Relaxed structures from a DFT study of these cases:
- bulk tetragonal (P4mm) BaTiO3; stress-free
- bulk fcc Au; stress-free
- a shorted capacitor of tetragonal (P4mm) BaTiO3 (001) between Au(001) electrodes; 17 cation planes thick, ending in TiO2, fcc Au strained to fit the film, abrupt single-domain model

They can include metastable forms, forms that only their symmetry keeps from distorting, and reference structures, such as a clean host or a free molecule. Many lattices were held, and may come from another functional. Learned potentials proposed many of the starting structures, and made any amorphous part.

A periodic stack of film and electrode (10 Au, 8 Ba, 26 O and 9 Ti atoms), relaxed in r2SCAN+rVV10 with its third lattice vector free:
53
Lattice="3.9652 0 0 0 3.9652 0 0 0 45.6246" pbc="T T T"
O 1.983 0 1.926
O 0 1.983 1.926
Ti 1.983 1.983 2.045
O 1.983 1.983 3.903
Ba 0 0 3.984
O 1.983 0 5.958
O 0 1.983 5.958
Ti 1.983 1.983 6.066
O 1.983 1.983 7.933
Ba 0 0 8.017
O 1.983 0 9.987
O 0 1.983 9.987
Ti 1.983 1.983 10.09
Ba 0 0 12.043
O 1.983 1.983 11.964
O 1.983 0 14.015
O 0 1.983 14.015
Ti 1.983 1.983 14.107
O 1.983 1.983 15.996
Ba 0 0 16.061
O 1.983 0 18.037
O 0 1.983 18.037
Ti 1.983 1.983 18.104
O 1.983 1.983 20.028
Ba 0 0 20.065
O 1.983 0 22.049
O 0 1.983 22.049
Ti 1.983 1.983 22.068
Ba 0 0 24.058
O 1.983 1.983 24.058
Ti 1.983 1.983 26.012
O 1.983 0 26.057
O 0 1.983 26.057
Ba 0 0 28.083
O 1.983 1.983 28.084
Ti 1.983 1.983 29.947
O 1.983 0 30.02
O 0 1.983 30.02
Au 1.983 0 32.483
Au 0 1.983 32.483
Au 1.983 1.983 34.608
Au 0 0 34.651
Au 1.983 0 36.809
Au 0 1.983 36.809
Au 0 0 38.964
Au 1.983 1.983 38.999
Au 1.983 0 41.125
Au 0 1.983 41.125
O 1.983 0 43.561
O 0 1.983 43.561
Ti 1.983 1.983 43.671
Ba 0 0 45.545
O 1.983 1.983 45.497
